Relaxed structures: P21/c La2Si2O7(001) on Pnma CsPbBr3(010)

3 cells of La2Si2O7(001) on 2 of CsPbBr3(010), with [010] along [100]; the film is strained by −2.4% and −3.6% in the plane and +2.6% along its normal. The learned potential PET-MAD placed the film on the substrate, for up to three pairs of terminations. DFT then relaxed up to 6 Å on each side of the interface, with the rest of the substrate held and the rest of the film rigid, and the same atoms of each slab alone.

The interface (48 Br, 16 Cs, 36 La, 126 O, 16 Pb and 36 Si atoms), relaxed in r2SCAN+rVV10:
278
Lattice="0 8.429 0 -15.877 0 0 0 0 57.6" pbc="T T F"
Br -15.543 0.029 6.742
Br -7.605 0.029 6.742
Br -12.255 4.257 6.747
Br -4.316 4.257 6.747
Cs -7.968 3.66 7.029
Cs -0.029 3.66 7.029
Cs -11.866 7.874 7.029
Cs -3.928 7.874 7.029
Br -10.392 1.664 9.348
Br -2.453 1.664 9.348
Br -9.453 5.88 9.351
Br -1.514 5.88 9.351
Pb -11.917 4.213 9.67
Pb -3.979 4.213 9.67
Pb -15.866 8.424 9.666
Pb -7.927 8.424 9.666
Br -14.374 2.573 10.139
Br -6.435 2.573 10.139
Br -13.409 6.785 10.138
Br -5.47 6.785 10.138
Cs -12.086 0.582 12.701
Cs -4.148 0.582 12.701
Br -11.395 4.184 12.701
Br -3.457 4.184 12.701
Cs -15.698 4.796 12.701
Cs -7.76 4.796 12.701
Br -8.451 8.398 12.701
Br -0.513 8.398 12.701
Br -14.37 2.561 15.232
Br -6.432 2.561 15.232
Br -13.414 6.776 15.232
Br -5.476 6.776 15.232
Pb -7.939 0 15.64
Pb 0 0 15.64
Pb -11.908 4.215 15.64
Pb -3.969 4.215 15.64
Br -10.401 1.653 16.048
Br -2.463 1.653 16.048
Br -9.445 5.868 16.048
Br -1.507 5.868 16.048
Br -15.364 0.031 18.579
Br -7.426 0.031 18.579
Cs -8.117 3.633 18.579
Cs -0.179 3.633 18.579
Br -12.42 4.245 18.579
Br -4.482 4.245 18.579
Cs -11.729 7.847 18.579
Cs -3.791 7.847 18.579
Br -10.401 1.653 21.11
Br -2.463 1.653 21.11
Br -9.445 5.868 21.11
Br -1.507 5.868 21.11
Pb -7.939 0 21.519
Pb 0 0 21.519
Pb -11.908 4.215 21.519
Pb -3.969 4.215 21.519
Br -14.37 2.561 21.927
Br -6.432 2.561 21.927
Br -13.414 6.776 21.927
Br -5.476 6.776 21.927
Cs -3.839 0.6 24.224
Br -8.627 0.068 24.349
Cs -15.791 4.807 24.336
Cs -7.717 4.872 24.294
Br -0.214 0.06 24.509
Cs -12.155 0.206 24.546
Br -11.342 3.752 24.453
Br -3.691 4.237 24.563
Br -5.937 7.323 26.434
Br -13.322 6.039 27.12
Pb -11.473 3.855 27.311
Br -9.379 5.85 27.331
Pb -4.457 5.283 27.418
Br -1.373 5.934 27.382
Br -6.522 3.276 28.077
Pb -0.201 0.006 28.686
Pb -8.109 8.377 28.789
Br -13.756 2.664 29.045
Br -9.832 2.385 29.564
O -4.132 6.502 29.581
Br -1.832 2.297 29.768
O -6.701 7.011 29.846
La -8.098 5.023 30.216
O -14.723 7.372 30.192
La -2.375 5.216 30.26
La -13.257 5.501 30.287
O -11.926 7.24 30.313
O -9.201 7.15 30.295
O -1.384 7.339 30.45
Si -5.37 6.556 30.639
O -5.705 4.995 31.014
O -10.618 5.11 30.975
Si -10.589 6.765 31.034
O -0.01 5.188 31.059
Si -0.023 6.825 31.166
O -5.05 7.385 32.002
O -8.121 4.257 32.411
O -13.293 4.371 32.381
O -2.819 4.421 32.378
La -15.825 3.153 32.515
O -3.949 1.342 32.643
La -10.612 3.198 32.553
La -5.295 3.247 32.566
O -10.502 7.205 32.597
O -15.718 7.197 32.714
O -6.455 1.133 32.827
O -14.549 1.238 32.775
O -9.274 1.229 32.754
Si -5.103 0.244 33.033
O -11.763 1.137 33.031
O -1.156 1.099 33.054
Si -10.444 0.235 33.315
Si -15.698 0.254 33.388
Si -7.985 4.406 34.026
Si -13.244 4.471 34.005
Si -2.657 4.459 33.998
O -1.333 3.639 34.437
O -6.643 3.625 34.512
O -11.932 3.672 34.532
O -7.968 5.937 34.544
O -13.258 5.991 34.546
O -2.65 5.973 34.549
O -14.524 3.627 34.569
O -9.236 3.564 34.63
O -3.928 3.624 34.6
O -4.872 8.375 34.617
La -7.929 1.319 34.754
La -2.728 1.341 34.767
O -10.15 0.079 34.894
La -13.223 1.387 34.851
O -15.409 0.115 34.954
Si -7.856 6.449 36.098
Si -13.146 6.466 36.107
Si -2.561 6.462 36.104
O -7.491 8.004 36.128
O -2.241 8.023 36.139
O -12.8 8.02 36.166
La -15.796 3.911 36.741
La -10.504 3.911 36.741
La -5.211 3.911 36.741
O -11.919 5.813 36.927
O -6.627 5.813 36.927
O -1.334 5.813 36.927
O -14.492 6.16 36.944
O -9.199 6.16 36.944
O -3.907 6.16 36.944
O -14.505 1.597 37.089
O -9.212 1.597 37.089
O -3.92 1.597 37.089
O -11.93 1.945 37.074
O -6.637 1.945 37.074
O -1.345 1.945 37.074
La -10.628 8.124 37.276
La -5.336 8.124 37.276
La -0.043 8.124 37.276
Si -13.276 2.224 37.924
Si -7.984 2.224 37.924
Si -2.691 2.224 37.924
O -13.595 3.79 37.911
O -8.302 3.79 37.911
O -3.01 3.79 37.911
O -10.826 4.517 39.141
O -5.534 4.517 39.141
O -0.242 4.517 39.141
La -13.218 5.593 39.2
La -7.925 5.593 39.2
La -2.633 5.593 39.2
O -11.939 7.759 39.365
O -6.646 7.759 39.365
O -1.354 7.759 39.365
O -13.172 1.716 39.466
O -7.88 1.716 39.466
O -2.588 1.716 39.466
O -14.486 7.806 39.53
O -9.194 7.806 39.53
O -3.901 7.806 39.53
Si -13.168 0.195 40.022
Si -7.876 0.195 40.022
Si -2.584 0.195 40.022
Si -10.651 4.411 40.735
Si -5.359 4.411 40.735
Si -0.067 4.411 40.735
O -14.624 5.225 41.226
O -9.332 5.225 41.226
O -4.039 5.225 41.226
O -10.654 2.888 41.287
O -5.362 2.888 41.287
O -0.07 2.888 41.287
O -11.879 5.277 41.394
O -6.587 5.277 41.394
O -1.294 5.277 41.394
O -12.993 0.095 41.616
O -7.701 0.095 41.616
O -2.409 0.095 41.616
La -10.601 7.44 41.556
La -5.308 7.44 41.556
La -0.016 7.44 41.556
O -15.526 0.816 42.845
O -10.233 0.816 42.845
O -4.941 0.816 42.845
Si -15.84 2.382 42.83
Si -10.548 2.382 42.83
Si -5.255 2.382 42.83
La -13.195 4.912 43.48
La -7.902 4.912 43.48
La -2.61 4.912 43.48
O -11.89 2.663 43.687
O -6.597 2.663 43.687
O -1.305 2.663 43.687
O -14.61 3.008 43.662
O -9.317 3.008 43.662
O -4.025 3.008 43.662
O -14.622 6.876 43.81
O -9.33 6.876 43.81
O -4.038 6.876 43.81
O -11.903 7.222 43.829
O -6.611 7.222 43.829
O -1.319 7.222 43.829
La -13.317 0.698 44.013
La -8.025 0.698 44.013
La -2.733 0.698 44.013
O -10.992 5.03 44.652
O -5.699 5.03 44.652
O -0.407 5.03 44.652
Si -10.674 6.596 44.663
Si -5.382 6.596 44.663
Si -0.089 6.596 44.663
La -15.844 3.283 45.998
La -10.551 3.283 45.998
La -5.259 3.283 45.998
O -13.659 4.548 45.96
O -8.366 4.548 45.96
O -3.074 4.548 45.96
O -14.563 0.996 46.133
O -9.271 0.996 46.133
O -3.978 0.996 46.133
O -11.857 0.973 46.203
O -6.565 0.973 46.203
O -1.272 0.973 46.203
O -15.852 7.088 46.21
O -10.56 7.088 46.21
O -5.267 7.088 46.21
Si -15.839 0.18 46.732
Si -10.547 0.18 46.732
Si -5.254 0.18 46.732
Si -13.397 4.374 47.556
Si -8.105 4.374 47.556
Si -2.813 4.374 47.556
O -12.047 3.499 47.807
O -6.755 3.499 47.807
O -1.463 3.499 47.807
La -13.197 1.379 48.149
La -7.905 1.379 48.149
La -2.613 1.379 48.149
O -14.534 3.298 48.063
O -9.242 3.298 48.063
O -3.949 3.298 48.063
O -15.746 0.308 48.345
O -10.454 0.308 48.345
O -5.162 0.308 48.345
O -13.442 5.807 48.338
O -8.15 5.807 48.338
O -2.858 5.807 48.338
O -13.109 8.074 49.75
O -7.816 8.074 49.75
O -2.524 8.074 49.75
Si -13.116 6.393 49.835
Si -7.824 6.393 49.835
Si -2.531 6.393 49.835
O -11.655 5.983 50.317
O -6.363 5.983 50.317
O -1.071 5.983 50.317
La -15.723 7.725 50.473
La -10.431 7.725 50.473
La -5.139 7.725 50.473
O -14.308 6.126 50.87
O -9.016 6.126 50.87
O -3.723 6.126 50.87

The strained slab of P21/c La2Si2O7(001) alone (36 La, 126 O and 36 Si atoms), relaxed in r2SCAN+rVV10:
198
Lattice="0 8.429 0 -15.877 0 0 0 0 34.56" pbc="T T F"
O -14.775 6.971 6.791
O -9.48 6.971 6.787
O -4.189 6.97 6.788
La -13.345 5.375 7.187
La -8.053 5.375 7.187
La -2.76 5.374 7.187
O -12.118 7.128 7.319
O -6.826 7.127 7.323
O -1.535 7.127 7.326
Si -10.672 6.679 7.817
Si -5.38 6.677 7.819
Si -0.088 6.677 7.822
O -10.692 4.997 7.883
O -5.399 4.995 7.883
O -0.107 4.995 7.884
O -13.333 4.321 9.304
O -8.041 4.321 9.303
O -2.749 4.32 9.304
O -15.649 7.228 9.331
O -10.357 7.231 9.327
O -5.063 7.229 9.328
La -10.593 3.227 9.513
La -5.301 3.225 9.513
La -0.008 3.224 9.513
O -14.555 1.297 9.615
O -9.262 1.299 9.614
O -3.97 1.298 9.615
O -11.745 1.109 9.869
O -6.453 1.107 9.871
O -1.16 1.107 9.871
Si -15.691 0.226 10.126
Si -10.399 0.228 10.123
Si -5.106 0.227 10.124
Si -13.248 4.447 10.923
Si -7.956 4.447 10.922
Si -2.663 4.447 10.923
O -11.934 3.644 11.439
O -6.642 3.644 11.439
O -1.349 3.644 11.439
O -13.24 5.973 11.445
O -7.948 5.973 11.445
O -2.656 5.972 11.445
O -14.522 3.618 11.512
O -9.23 3.619 11.512
O -3.938 3.618 11.512
O -15.422 0.04 11.714
O -10.131 0.041 11.712
O -4.837 0.039 11.713
La -13.248 1.334 11.688
La -7.956 1.334 11.688
La -2.664 1.334 11.688
Si -13.14 6.459 13.005
Si -7.848 6.459 13.005
Si -2.555 6.459 13.005
O -12.797 8.015 13.054
O -7.505 8.015 13.054
O -2.213 8.015 13.054
La -15.79 3.909 13.64
La -10.497 3.909 13.64
La -5.205 3.909 13.64
O -11.912 5.81 13.826
O -6.62 5.81 13.826
O -1.328 5.81 13.826
O -14.485 6.157 13.843
O -9.193 6.157 13.843
O -3.901 6.157 13.843
O -14.498 1.594 13.988
O -9.206 1.594 13.988
O -3.913 1.594 13.988
O -11.923 1.942 13.973
O -6.631 1.942 13.973
O -1.338 1.942 13.973
La -10.621 8.121 14.175
La -5.329 8.121 14.175
La -0.037 8.121 14.175
Si -13.27 2.222 14.823
Si -7.977 2.222 14.823
Si -2.685 2.222 14.823
O -13.588 3.787 14.81
O -8.296 3.787 14.81
O -3.004 3.787 14.81
O -10.82 4.515 16.04
O -5.528 4.515 16.04
O -0.235 4.515 16.04
La -13.211 5.59 16.099
La -7.919 5.59 16.099
La -2.627 5.59 16.099
O -11.932 7.757 16.264
O -6.64 7.757 16.264
O -1.347 7.757 16.264
O -13.166 1.714 16.365
O -7.873 1.714 16.365
O -2.581 1.714 16.365
O -14.48 7.803 16.429
O -9.187 7.803 16.429
O -3.895 7.803 16.429
Si -13.162 0.192 16.921
Si -7.869 0.192 16.921
Si -2.577 0.192 16.921
Si -10.645 4.409 17.634
Si -5.353 4.409 17.634
Si -0.06 4.409 17.634
O -14.617 5.222 18.125
O -9.325 5.222 18.125
O -4.033 5.222 18.125
O -10.648 2.885 18.186
O -5.355 2.885 18.186
O -0.063 2.885 18.186
O -11.873 5.274 18.293
O -6.58 5.274 18.293
O -1.288 5.274 18.293
O -12.987 0.092 18.515
O -7.694 0.092 18.515
O -2.402 0.092 18.515
La -10.594 7.437 18.455
La -5.302 7.437 18.455
La -0.009 7.437 18.455
O -15.519 0.813 19.744
O -10.227 0.813 19.744
O -4.935 0.813 19.744
Si -15.834 2.379 19.729
Si -10.541 2.379 19.729
Si -5.249 2.379 19.729
La -13.188 4.909 20.379
La -7.896 4.909 20.379
La -2.603 4.909 20.379
O -11.883 2.66 20.586
O -6.591 2.66 20.586
O -1.298 2.66 20.586
O -14.603 3.005 20.561
O -9.311 3.005 20.561
O -4.019 3.005 20.561
O -14.616 6.873 20.708
O -9.323 6.873 20.708
O -4.031 6.873 20.708
O -11.897 7.219 20.728
O -6.605 7.219 20.728
O -1.312 7.219 20.728
La -13.311 0.695 20.912
La -8.018 0.695 20.912
La -2.726 0.695 20.912
O -10.985 5.027 21.551
O -5.693 5.027 21.551
O -0.401 5.027 21.551
Si -10.668 6.593 21.562
Si -5.375 6.593 21.562
Si -0.083 6.593 21.562
La -15.837 3.28 22.897
La -10.545 3.28 22.897
La -5.252 3.28 22.897
O -13.652 4.545 22.859
O -8.36 4.545 22.859
O -3.067 4.545 22.859
O -14.556 0.993 23.032
O -9.264 0.993 23.032
O -3.972 0.993 23.032
O -11.851 0.97 23.102
O -6.558 0.97 23.102
O -1.266 0.97 23.102
O -15.845 7.085 23.109
O -10.553 7.085 23.109
O -5.261 7.085 23.109
Si -15.833 0.177 23.631
Si -10.54 0.177 23.631
Si -5.248 0.177 23.631
Si -13.391 4.371 24.455
Si -8.099 4.371 24.455
Si -2.806 4.371 24.455
O -12.041 3.496 24.706
O -6.749 3.496 24.706
O -1.456 3.496 24.706
La -13.191 1.377 25.048
La -7.899 1.377 25.048
La -2.606 1.377 25.048
O -14.527 3.295 24.962
O -9.235 3.295 24.962
O -3.943 3.295 24.962
O -15.74 0.305 25.244
O -10.447 0.305 25.244
O -5.155 0.305 25.244
O -13.436 5.804 25.237
O -8.143 5.804 25.237
O -2.851 5.804 25.237
O -13.102 8.071 26.649
O -7.81 8.071 26.649
O -2.518 8.071 26.649
Si -13.11 6.39 26.734
Si -7.817 6.39 26.734
Si -2.525 6.39 26.734
O -11.649 5.98 27.216
O -6.356 5.98 27.216
O -1.064 5.98 27.216
La -15.717 7.722 27.372
La -10.425 7.722 27.372
La -5.132 7.722 27.372
O -14.301 6.123 27.769
O -9.009 6.123 27.769
O -3.717 6.123 27.769
